Relaxed structures: Fdd2 Sr3P4(010) on R-3m GeSb2Te4(0001)

3 cells of Sr3P4(010) on 8 of GeSb2Te4(0001), with [10-3] along [41-50]; the film is strained by +3.4% and −2.7% in the plane and −0.1% along its normal. The learned potential PET-MAD placed the film on the substrate, for up to three pairs of terminations. DFT then relaxed up to 6 Å on each side of the interface, with the rest of the substrate held and the rest of the film rigid, and the same atoms of each slab alone.

The interface (16 Ge, 72 P, 32 Sb, 54 Sr and 64 Te atoms), relaxed in r2SCAN+rVV10:
238
Lattice="-2.1299 11.0674 0 -10.6496 -3.6891 0 0 0 64.8" pbc="T T F"
Te -10.648 -1.229 6.67
Te -6.388 -1.229 6.67
Te -8.518 2.46 6.67
Te -4.258 2.46 6.67
Te -10.648 6.149 6.67
Te -6.388 6.149 6.67
Te -2.128 6.149 6.67
Te -4.258 9.838 6.67
Sb -8.514 -2.457 8.37
Sb -10.644 1.232 8.37
Sb -6.384 1.232 8.37
Sb -2.124 1.232 8.37
Sb -8.514 4.921 8.37
Sb -4.254 4.921 8.37
Sb -6.384 8.61 8.37
Sb -2.124 8.61 8.37
Te -10.648 -3.687 10.38
Te -8.518 0.002 10.38
Te -4.258 0.002 10.38
Te -10.648 3.692 10.38
Te -6.388 3.692 10.38
Te -2.129 3.692 10.38
Te -8.518 7.381 10.38
Te -4.258 7.381 10.38
Ge -10.65 -1.23 12.036
Ge -6.39 -1.23 12.036
Ge -8.52 2.459 12.036
Ge -4.26 2.459 12.036
Ge -10.65 6.149 12.036
Ge -6.39 6.149 12.036
Ge -2.13 6.149 12.036
Ge -4.26 9.838 12.036
Te -8.52 -2.459 13.725
Te -10.65 1.23 13.725
Te -6.39 1.23 13.725
Te -2.13 1.23 13.725
Te -8.52 4.919 13.725
Te -4.26 4.919 13.725
Te -6.39 8.608 13.725
Te -2.13 8.608 13.725
Sb -8.52 0 15.734
Sb -4.26 0 15.734
Sb 0 0 15.734
Sb -10.65 3.689 15.734
Sb -6.39 3.689 15.734
Sb -2.13 3.689 15.734
Sb -8.52 7.378 15.734
Sb -4.26 7.378 15.734
Te -10.65 -1.23 17.434
Te -6.39 -1.23 17.434
Te -8.52 2.459 17.434
Te -4.26 2.459 17.434
Te -10.65 6.149 17.434
Te -6.39 6.149 17.434
Te -2.13 6.149 17.434
Te -4.26 9.838 17.434
Te -8.52 -2.459 20.389
Te -10.65 1.23 20.389
Te -6.39 1.23 20.389
Te -2.13 1.23 20.389
Te -8.52 4.919 20.389
Te -4.26 4.919 20.389
Te -6.39 8.608 20.389
Te -2.13 8.608 20.389
Sb -8.52 0 22.089
Sb -4.26 0 22.089
Sb 0 0 22.089
Sb -10.65 3.689 22.089
Sb -6.39 3.689 22.089
Sb -2.13 3.689 22.089
Sb -8.52 7.378 22.089
Sb -4.26 7.378 22.089
Te -10.65 -1.23 24.098
Te -6.39 -1.23 24.098
Te -8.52 2.459 24.098
Te -4.26 2.459 24.098
Te -10.65 6.149 24.098
Te -6.39 6.149 24.098
Te -2.13 6.149 24.098
Te -4.26 9.838 24.098
Ge -8.52 -2.459 25.786
Ge -10.65 1.23 25.786
Ge -6.39 1.23 25.786
Ge -2.13 1.23 25.786
Ge -8.52 4.919 25.786
Ge -4.26 4.919 25.786
Ge -6.39 8.608 25.786
Ge -2.13 8.608 25.786
Te -8.51 -0.013 27.448
Te -6.345 3.66 27.393
Te -8.51 7.37 27.441
Te -4.273 0.015 27.472
Te -0.022 0.015 27.527
Te -10.662 3.666 27.463
Te -2.148 3.718 27.492
Te -4.251 7.367 27.497
Sb -10.705 -1.155 29.385
Sb -4.323 2.502 29.44
Sb -10.565 6.107 29.418
Sb -2.112 6.191 29.448
Sb -4.365 9.907 29.415
Sb -6.375 -1.272 29.479
Sb -8.523 2.482 29.482
Sb -6.437 6.163 29.538
Te -8.577 -2.473 31.058
Te -2.162 8.721 31.076
Te -6.432 1.212 31.185
Te -2.101 1.248 31.168
Te -10.572 1.289 31.246
Te -4.31 4.96 31.219
Te -8.537 4.902 31.305
Te -6.452 8.578 31.297
Sr -4.147 2.445 33.667
Sr -11.87 3.551 33.803
Sr -9.008 8.62 33.829
P -4.422 -0.622 33.869
P -1.674 4.209 33.921
P -9.474 5.561 33.971
P -7.079 2.63 35.04
P -9.895 -2.3 35.092
Sr -1.678 -0.494 35.054
P -4.226 7.524 35.058
Sr -9.579 0.742 35.192
P -1.284 2.497 35.215
P -9.075 3.755 35.15
Sr -6.707 5.692 35.206
P -6.204 8.697 35.158
P -5.399 3.255 36.399
P -2.544 8.163 36.412
P -8.22 -1.64 36.456
Sr -5.604 0.18 36.587
Sr -2.819 5.061 36.6
Sr -10.658 6.342 36.628
Sr -10.911 -1.675 38.072
Sr -8.059 3.244 38.062
P -7.865 6.368 38.149
Sr -5.206 8.185 38.054
P -2.89 0.226 38.159
P -10.705 1.455 38.154
Sr -7.007 -2.306 39.485
P -4.564 -0.441 39.473
P -6.583 0.717 39.512
Sr -4.167 2.613 39.485
Sr -11.977 3.842 39.485
P -1.724 4.478 39.473
P -3.744 5.636 39.512
P -9.533 5.708 39.473
P -11.553 6.866 39.512
P -9.711 -2.419 40.817
P -6.871 2.5 40.817
P -4.031 7.419 40.817
Sr -1.634 -0.473 40.899
Sr -9.444 0.757 40.899
Sr -6.604 5.676 40.899
Sr -5.541 0.136 42.414
Sr -2.701 5.054 42.414
Sr -10.511 6.284 42.414
P -2.975 1.879 42.497
P -10.785 3.109 42.497
P -7.945 8.028 42.497
Sr -10.917 -1.693 43.826
P -2.675 0.093 43.8
P -8.463 0.17 43.843
P -10.485 1.323 43.8
Sr -8.077 3.226 43.826
P -5.623 5.089 43.843
P -7.645 6.242 43.8
Sr -5.237 8.144 43.826
P -2.783 10.008 43.843
Sr -7.017 -2.276 45.239
P -6.8 0.84 45.158
Sr -4.177 2.643 45.239
Sr -11.987 3.873 45.239
P -3.96 5.759 45.158
P -11.77 6.989 45.158
Sr -1.693 -0.428 46.748
Sr -9.503 0.801 46.748
Sr -6.663 5.72 46.748
P -1.481 2.684 46.828
P -9.291 3.913 46.828
P -6.451 8.832 46.828
P -3.144 2.019 48.147
P -10.953 3.248 48.147
P -8.113 8.167 48.147
P -8.003 -1.742 48.186
Sr -5.587 0.153 48.159
P -5.163 3.177 48.186
Sr -2.747 5.072 48.159
Sr -10.557 6.302 48.159
P -2.324 8.095 48.186
P -8.291 0.041 49.491
P -5.451 4.96 49.491
P -2.611 9.878 49.491
Sr -10.864 -1.703 49.573
Sr -8.024 3.216 49.573
Sr -5.184 8.135 49.573
Sr -6.961 -2.324 51.088
Sr -4.121 2.595 51.088
Sr -11.931 3.825 51.088
P -4.395 -0.58 51.171
P -1.555 4.338 51.171
P -9.365 5.568 51.171
P -9.883 -2.289 52.517
Sr -1.687 -0.464 52.5
Sr -9.497 0.766 52.5
P -7.043 2.629 52.517
P -1.255 2.553 52.474
P -9.065 3.782 52.474
Sr -6.657 5.685 52.5
P -4.203 7.548 52.517
P -6.225 8.701 52.474
P -8.217 -1.615 53.829
P -5.377 3.304 53.829
P -2.537 8.223 53.829
Sr -5.576 0.175 53.932
Sr -2.736 5.094 53.932
Sr -10.546 6.324 53.932
Sr -10.97 -1.683 55.409
Sr -8.13 3.236 55.409
Sr -5.29 8.155 55.409
P -2.901 0.188 55.538
P -10.711 1.418 55.538
P -7.871 6.337 55.538
Sr -7.076 -2.27 56.687
Sr -4.236 2.648 56.687
Sr -12.045 3.878 56.687
P -6.516 0.713 56.863
P -3.676 5.632 56.863
P -11.486 6.862 56.863
P -4.511 -0.432 57
P -1.671 4.487 57
P -9.481 5.716 57
P -9.76 -2.452 58.149
Sr -9.334 0.568 58.12
P -6.92 2.467 58.149
Sr -6.494 5.487 58.12
P -4.08 7.385 58.149
Sr -3.654 10.405 58.12

The strained slab of Fdd2 Sr3P4(010) alone (72 P and 54 Sr atoms), relaxed in r2SCAN+rVV10:
126
Lattice="-2.1299 11.0674 0 -10.6496 -3.6891 0 0 0 38.4" pbc="T T F"
Sr -4.099 2.441 7.035
Sr -11.908 3.671 7.035
Sr -9.068 8.59 7.035
P -4.512 -0.584 7.053
P -1.672 4.335 7.053
P -9.482 5.565 7.053
P -9.954 -2.274 8.21
P -7.114 2.644 8.21
P -4.274 7.563 8.21
P -1.287 2.573 8.344
P -9.097 3.803 8.344
P -6.257 8.721 8.344
Sr -1.843 -0.414 8.498
Sr -9.652 0.815 8.498
Sr -6.812 5.734 8.498
P -8.291 -1.643 9.63
P -5.451 3.276 9.63
P -2.611 8.195 9.63
Sr -5.702 0.183 9.78
Sr -2.862 5.102 9.78
Sr -10.672 6.331 9.78
Sr -10.96 -1.643 11.26
Sr -8.12 3.276 11.26
Sr -5.28 8.195 11.26
P -2.969 0.254 11.378
P -10.778 1.484 11.378
P -7.939 6.403 11.378
Sr -7.088 -2.283 12.69
P -4.645 -0.417 12.678
P -6.665 0.74 12.717
Sr -4.248 2.636 12.69
Sr -12.058 3.866 12.69
P -1.805 4.501 12.678
P -9.615 5.731 12.678
P -3.825 5.659 12.717
P -11.634 6.889 12.717
P -9.792 -2.396 14.022
P -6.952 2.523 14.022
P -4.112 7.442 14.022
Sr -1.716 -0.45 14.104
Sr -9.525 0.78 14.104
Sr -6.686 5.699 14.104
Sr -5.623 0.159 15.619
Sr -2.783 5.078 15.619
Sr -10.592 6.308 15.619
P -3.057 1.902 15.702
P -10.866 3.132 15.702
P -8.026 8.051 15.702
Sr -10.998 -1.67 17.031
P -2.757 0.117 17.005
P -8.544 0.193 17.048
P -10.566 1.346 17.005
Sr -8.158 3.249 17.031
P -5.705 5.112 17.048
P -7.726 6.265 17.005
Sr -5.318 8.168 17.031
P -2.865 10.031 17.048
Sr -7.098 -2.252 18.444
P -6.881 0.863 18.363
Sr -4.258 2.667 18.444
Sr -12.068 3.896 18.444
P -4.041 5.782 18.363
P -11.851 7.012 18.363
Sr -1.774 -0.405 19.953
Sr -9.584 0.825 19.953
P -1.562 2.707 20.034
P -9.372 3.937 20.034
Sr -6.744 5.744 19.953
P -6.532 8.855 20.034
P -8.085 -1.719 21.391
Sr -5.669 0.177 21.364
P -3.225 2.042 21.352
P -5.245 3.2 21.391
P -11.034 3.272 21.352
Sr -2.829 5.096 21.364
Sr -10.638 6.325 21.364
P -2.405 8.119 21.391
P -8.195 8.191 21.352
P -8.372 0.064 22.695
P -5.532 4.983 22.695
P -2.692 9.902 22.695
Sr -10.946 -1.679 22.778
Sr -8.106 3.24 22.778
Sr -5.266 8.158 22.778
Sr -7.043 -2.3 24.293
Sr -4.203 2.618 24.293
Sr -12.012 3.848 24.293
P -4.476 -0.557 24.376
P -1.637 4.362 24.376
P -9.446 5.591 24.376
P -9.964 -2.266 25.722
Sr -1.768 -0.44 25.705
Sr -9.578 0.789 25.705
P -1.337 2.576 25.679
P -7.124 2.653 25.722
P -9.147 3.806 25.679
Sr -6.738 5.708 25.705
P -4.285 7.572 25.722
P -6.307 8.725 25.679
P -8.298 -1.591 27.034
P -5.458 3.328 27.034
P -2.618 8.246 27.034
Sr -5.657 0.199 27.137
Sr -2.817 5.117 27.137
Sr -10.627 6.347 27.137
Sr -0.401 2.03 28.614
Sr -8.211 3.26 28.614
Sr -5.371 8.178 28.614
P -2.982 0.212 28.743
P -10.792 1.441 28.743
P -7.952 6.36 28.743
Sr -7.157 -2.247 29.892
Sr -4.317 2.672 29.892
Sr -1.477 7.591 29.892
P -6.597 0.736 30.068
P -3.757 5.655 30.068
P -11.567 6.885 30.068
P -4.592 -0.409 30.205
P -1.752 4.51 30.205
P -9.562 5.74 30.205
Sr -9.415 0.591 31.325
Sr -6.575 5.51 31.325
Sr -3.735 10.429 31.325
P -9.841 -2.429 31.354
P -7.002 2.49 31.354
P -4.162 7.409 31.354
